Relaxed point defects in AgLaI4O12 (Cc)

Each is one defect in a periodic cell, named by the atoms that it adds and removes. Nearby atoms may have rearranged, and its site needn't be the most stable one. Unless it was free, the lattice is the bulk crystal's, which may come from another functional.

Cd in place of one Ag atom (Ag7CdI32La8O96, charge +1), relaxed in HSE06:
144
Lattice="0 11.1812 0 -0.1232 0 12.9164 15.8253 2.7953 0.0306" pbc="T T T"
Cd 15.775 4.134 0.211
I 6.164 4.295 0.285
I 6.152 9.879 0.281
O 10.784 5.92 0.521
O 10.749 11.504 0.566
O 8.103 5.725 0.832
O 8.062 11.341 0.844
O 1.624 8.683 0.895
O 1.54 2.97 0.97
O 15.253 13.181 1.088
O 15.256 7.486 1.182
O 1.864 5.624 1.328
O 1.752 11.361 1.34
La 3.746 1.682 1.522
O 5.312 5.339 1.487
La 12.898 6.705 1.549
La 3.714 7.274 1.514
O 5.284 10.907 1.489
La 12.899 12.26 1.54
O 11.376 3.09 1.713
O 11.377 8.677 1.737
I 0.914 9.91 2.022
I 0.932 4.295 2.09
O 8.632 2.564 2.35
O 8.609 8.172 2.349
O 14.83 4.971 2.361
O 14.877 10.753 2.431
O 5.918 2.481 2.491
O 5.894 8.082 2.497
I 10.479 4.12 2.888
I 10.477 9.709 2.908
O 3.155 3.499 3.163
O 11.84 5.278 3.243
O 3.115 9.115 3.159
I 7.356 1.722 3.296
I 7.338 7.324 3.294
O 11.84 10.865 3.26
O 3.68 6.129 3.632
O 3.663 11.726 3.637
O 13.362 7.425 3.809
O 13.331 13.051 3.791
O 0.259 5.929 3.888
O 0.213 0.278 3.97
I 14.892 4.442 4.107
I 14.941 10.093 4.119
I 4.268 4.521 4.189
I 4.241 10.114 4.192
O 10.647 3.122 4.38
O 10.647 8.705 4.394
O 0.271 2.83 4.677
O 7.362 2.676 4.809
O 9.148 5.499 4.771
O 7.349 8.27 4.813
O 0.332 8.424 4.761
O 9.154 11.084 4.782
Ag 2.246 1.465 5.323
O 5.947 5.817 5.285
Ag 2.28 7.045 5.345
I 12.368 7.243 5.302
O 5.945 11.409 5.277
I 12.348 12.833 5.284
O 3.24 4.591 5.654
O 3.226 10.192 5.664
O 12.998 3.132 6.041
O 13.013 8.731 6.043
O 13.466 11.671 6.127
O 13.479 6.09 6.17
O 4.692 2.4 6.325
I 9.213 4.549 6.287
O 4.687 7.988 6.332
I 9.216 10.135 6.3
Ag -0.049 4.354 6.469
Ag -0.058 9.941 6.507
I 6.089 1.304 6.718
I 6.088 6.896 6.725
O 10.708 5.272 7.014
O 10.706 10.865 7.028
O 8.011 5.428 7.296
O 8.01 11.017 7.3
O 1.59 2.507 7.396
O 1.599 8.109 7.418
O 15.212 3.681 7.638
O 15.213 9.286 7.648
O 1.763 5.461 7.863
O 5.224 5.864 7.929
O 1.755 11.042 7.924
O 5.222 11.457 7.922
La 3.665 3.907 7.972
La 12.88 4.497 7.995
La 3.665 9.504 7.977
La 12.888 10.114 7.994
O 11.336 2.517 8.19
O 11.345 8.116 8.186
I 0.88 1.294 8.549
I 0.895 6.876 8.547
O 8.578 3.023 8.819
O 8.573 8.611 8.809
O 5.859 3.093 8.939
O 5.858 8.691 8.94
O 14.793 11.811 8.927
O 14.816 6.084 8.97
I 10.441 7.069 9.338
I 10.438 12.67 9.364
O 3.091 2.117 9.67
I 7.289 3.863 9.748
O 11.802 5.917 9.712
O 3.113 7.701 9.668
I 7.292 9.456 9.744
O 11.792 11.509 9.727
O 3.652 5.058 10.095
O 3.659 10.662 10.1
O 13.271 3.731 10.276
O 13.298 9.325 10.268
O 0.203 5.226 10.517
I 4.217 1.092 10.673
I 4.237 6.663 10.659
I 14.844 6.686 10.669
O 0.098 10.941 10.668
I 14.839 12.296 10.669
O 10.587 8.063 10.838
O 10.61 2.505 10.853
O 9.087 5.687 11.209
O 0.265 8.332 11.186
O 9.085 11.309 11.234
O 0.201 2.708 11.337
O 7.292 2.92 11.271
O 7.296 8.515 11.268
I 12.283 9.526 11.741
Ag 2.252 9.639 11.695
I 12.282 3.919 11.759
Ag 2.236 4.127 11.804
O 5.913 5.37 11.759
O 5.894 10.964 11.766
O 3.188 0.998 12.137
O 3.217 6.573 12.13
O 12.897 2.42 12.496
O 12.909 8.033 12.498
O 13.391 10.661 12.635
O 13.477 4.995 12.671
I 9.151 6.631 12.727
O 4.62 3.221 12.812
O 4.625 8.791 12.8
I 9.136 12.24 12.762
Ag -0.115 6.782 12.894

Cd in place of one Ag atom (Ag7CdI32La8O96, atomic moments summing to 0.8 μB), relaxed in HSE06:
144
Lattice="0 11.1812 0 -0.1232 0 12.9164 15.8253 2.7953 0.0306" pbc="T T T"
I 6.181 4.309 0.296
I 6.14 9.865 0.32
Cd 15.752 4.238 0.36
O 10.813 5.883 0.526
O 10.755 11.486 0.562
O 8.134 5.726 0.836
O 1.621 3.048 0.915
O 1.612 8.736 0.884
O 8.074 11.338 0.856
O 15.259 7.637 1.05
O 15.234 13.221 1.109
O 1.763 11.384 1.333
O 1.845 5.632 1.407
La 3.738 1.71 1.537
O 5.333 5.359 1.493
La 12.991 6.677 1.538
La 3.639 7.236 1.538
O 5.296 10.917 1.523
La 12.911 12.25 1.538
O 11.376 3.079 1.686
O 11.348 8.646 1.69
I 0.902 9.956 2.036
I 0.819 4.255 2.06
O 15.105 5.362 2.218
O 8.621 2.595 2.331
O 8.561 8.206 2.332
O 14.865 10.775 2.447
O 5.922 2.492 2.518
O 5.86 8.082 2.541
I 10.494 4.13 2.855
I 10.47 9.69 2.862
O 3.184 3.464 3.218
O 11.865 5.265 3.218
O 3.115 9.096 3.185
O 11.846 10.825 3.228
I 7.372 1.738 3.3
I 7.324 7.341 3.309
O 3.665 11.715 3.644
O 3.697 6.122 3.673
O 0.278 0.306 3.809
O 13.333 7.467 3.791
O 13.309 13.028 3.808
O 0.181 5.965 3.989
I 14.947 4.445 4.247
I 4.278 4.508 4.222
I 4.248 10.104 4.194
I 14.893 10.153 4.152
O 10.629 3.123 4.344
O 10.616 8.685 4.352
O 0.377 2.895 4.649
O 7.396 2.689 4.817
O 9.162 5.517 4.767
O 7.363 8.287 4.828
O 0.297 8.483 4.783
O 9.154 11.094 4.781
Ag 2.267 1.504 5.303
O 5.988 5.82 5.317
Ag 2.241 7.052 5.311
I 12.352 7.253 5.28
O 5.969 11.42 5.277
I 12.298 12.835 5.285
O 3.258 4.586 5.693
O 3.25 10.181 5.679
O 12.906 3.157 6.022
O 12.955 8.76 6.019
O 13.48 6.121 6.154
O 13.413 11.709 6.177
I 9.236 4.555 6.273
I 9.217 10.125 6.284
O 4.714 2.395 6.353
Ag 0.013 4.379 6.39
O 4.702 7.968 6.375
Ag 15.758 12.797 6.5
I 6.109 1.293 6.733
I 6.111 6.888 6.762
O 10.727 5.283 7
O 10.695 10.864 7.026
O 8.047 5.428 7.303
O 8.005 10.986 7.297
O 1.585 2.477 7.41
O 1.587 8.083 7.408
O 15.199 9.246 7.631
O 15.204 3.632 7.673
O 1.757 5.437 7.866
O 1.758 11.021 7.937
O 5.245 11.437 7.931
La 3.659 3.89 7.996
La 12.891 4.5 7.978
O 5.263 5.842 7.967
La 3.657 9.491 7.989
La 12.876 10.101 7.991
O 11.294 2.525 8.165
O 11.312 8.117 8.159
I 0.876 6.851 8.534
I 0.877 1.268 8.569
O 8.548 2.986 8.804
O 8.543 8.571 8.812
O 14.759 11.743 8.894
O 5.849 3.087 8.984
O 14.81 6.03 8.97
O 5.843 8.683 8.99
I 10.43 7.058 9.318
I 10.416 12.658 9.332
O 3.112 2.092 9.673
O 11.807 5.926 9.684
O 3.11 7.68 9.661
O 11.786 11.52 9.7
I 7.296 3.849 9.763
I 7.294 9.434 9.776
O 3.655 5.047 10.116
O 3.667 10.643 10.121
O 13.23 3.704 10.257
O 13.284 9.334 10.269
O 0.22 5.165 10.485
O 0.106 10.886 10.549
I 14.828 12.266 10.623
I 4.236 1.075 10.684
I 14.843 6.646 10.665
I 4.236 6.658 10.664
O 10.563 2.49 10.824
O 10.569 8.062 10.809
O 9.116 5.668 11.215
O 0.25 8.307 11.153
O 9.078 11.275 11.238
O 0.163 2.647 11.342
O 7.322 2.909 11.287
O 7.313 8.489 11.295
I 12.245 3.882 11.745
I 12.271 9.504 11.749
Ag 2.225 9.679 11.723
O 5.939 5.368 11.758
O 5.902 10.939 11.792
Ag 2.22 4.195 11.854
O 3.212 0.999 12.149
O 3.212 6.578 12.132
O 12.847 2.366 12.457
O 12.866 7.982 12.461
O 13.425 4.954 12.66
I 9.195 6.617 12.731
O 13.374 10.625 12.658
O 4.651 3.223 12.827
O 4.611 8.786 12.845
I 9.142 12.22 12.755
Ag -0.025 6.824 12.892

Cd in place of one Ag atom (Ag7CdI32La8O96, charge -1), loosely relaxed in HSE06:
144
Lattice="0 11.1812 0 -0.1232 0 12.9164 15.8253 2.7953 0.0306" pbc="T T T"
Cd 15.783 4.092 0.146
I 6.215 4.3 0.28
O 10.947 6.021 0.257
I 6.13 9.934 0.331
O 10.671 11.398 0.642
O 8.303 5.595 0.717
O 1.685 8.742 0.904
O 7.979 11.468 0.873
O 1.545 3.098 1.117
O 15.225 13.111 1.092
La 13.091 6.74 1.349
O 1.675 11.423 1.366
O 5.435 5.429 1.451
O 1.948 5.701 1.508
O 5.239 10.948 1.543
La 12.925 12.152 1.497
La 3.701 1.759 1.583
O 11.342 3.037 1.583
La 3.749 7.299 1.573
O 15.315 7.674 1.705
O 11.435 8.601 1.725
I 0.901 9.917 2.025
O 8.605 2.665 2.343
O 14.827 4.927 2.282
I 1.07 4.382 2.354
O 8.619 8.108 2.379
O 14.961 10.718 2.527
O 5.912 2.503 2.57
O 5.917 8.157 2.562
I 10.526 4.15 2.745
I 10.51 9.65 2.86
O 11.92 5.28 3.024
O 3.299 3.552 3.239
O 3.151 9.125 3.195
O 11.856 10.817 3.237
I 7.389 1.77 3.317
I 7.328 7.339 3.36
O 3.888 6.159 3.703
O 13.422 7.421 3.742
O 3.585 11.76 3.679
O 13.312 13.043 3.733
O 0.151 0.245 3.935
I 14.855 4.434 4.029
O 0.451 5.993 4.124
I 15.044 10.1 4.228
I 4.262 10.172 4.185
O 10.688 3.208 4.272
I 4.391 4.542 4.315
O 10.656 8.685 4.373
O 0.252 2.797 4.613
O 9.103 5.559 4.683
O 9.154 11.066 4.711
O 7.427 2.711 4.842
O 0.383 8.507 4.826
O 7.374 8.298 4.869
I 12.398 7.215 5.204
I 12.334 12.82 5.224
O 5.942 11.518 5.25
Ag 2.39 7.098 5.43
Ag 2.091 1.246 5.499
O 5.994 5.828 5.455
O 3.286 4.661 5.718
O 3.283 10.175 5.682
O 12.971 3.112 6
O 12.991 8.692 6.011
O 13.501 6.069 6.096
O 13.423 11.643 6.072
I 9.274 4.623 6.202
I 9.239 10.149 6.249
O 4.745 2.503 6.378
O 4.665 7.97 6.486
Ag 0.013 9.968 6.519
Ag 15.723 7.031 6.637
I 6.107 1.354 6.734
O 10.786 5.392 6.83
I 6.088 6.923 6.886
O 10.706 10.94 6.958
O 8.014 11.019 7.235
O 8.123 5.468 7.301
O 1.54 2.56 7.425
O 1.569 8.153 7.481
O 15.173 3.515 7.554
O 15.198 9.29 7.595
O 1.781 5.531 7.835
La 12.936 4.505 7.946
O 1.773 11.19 7.884
O 5.225 11.489 7.904
O 11.048 2.781 8.017
La 3.58 3.912 8.044
La 3.539 9.627 8.046
La 12.882 10.08 7.997
O 5.278 5.859 8.1
O 11.163 8.28 8.087
I 0.693 1.395 8.566
I 0.841 6.882 8.556
O 8.356 2.818 8.788
O 15.094 5.677 8.806
O 8.404 8.563 8.809
O 14.896 11.67 8.995
O 5.719 3.12 9.119
O 5.733 8.768 9.071
I 10.377 7.1 9.195
I 10.412 12.749 9.175
O 11.959 11.835 9.384
O 11.817 6.043 9.483
O 3.022 2.229 9.771
I 7.247 3.803 9.801
O 3.063 7.78 9.769
I 7.224 9.481 9.804
O 3.534 5.112 10.141
O 13.131 3.714 10.248
O 13.204 9.283 10.248
O 3.583 10.761 10.174
O 0.148 5.137 10.325
O 10.482 2.519 10.711
I 4.187 6.69 10.693
I 14.709 6.689 10.669
O 10.473 8.023 10.742
I 4.118 1.194 10.767
I 14.777 12.104 10.754
O -0.057 10.808 10.861
O 9.122 5.634 11.054
O 7.302 2.884 11.34
O 0.239 8.197 11.305
O 7.26 8.544 11.33
O 9.008 11.234 11.277
O 0.097 2.742 11.388
O 5.959 5.32 11.714
Ag 2.184 9.615 11.673
I 12.107 9.57 11.727
I 12.188 3.761 11.769
O 5.846 11.004 11.813
Ag 1.967 4.333 11.897
O 3.08 1.085 12.222
O 3.222 6.587 12.202
O 14.151 7.394 12.286
O 12.709 13.334 12.339
I 9.221 6.6 12.562
O 13.408 4.696 12.759
O 13.373 10.534 12.751
I 9.135 12.212 12.759
O 4.641 3.246 12.876
O 4.632 8.815 12.852
Ag 15.592 9.318 12.88
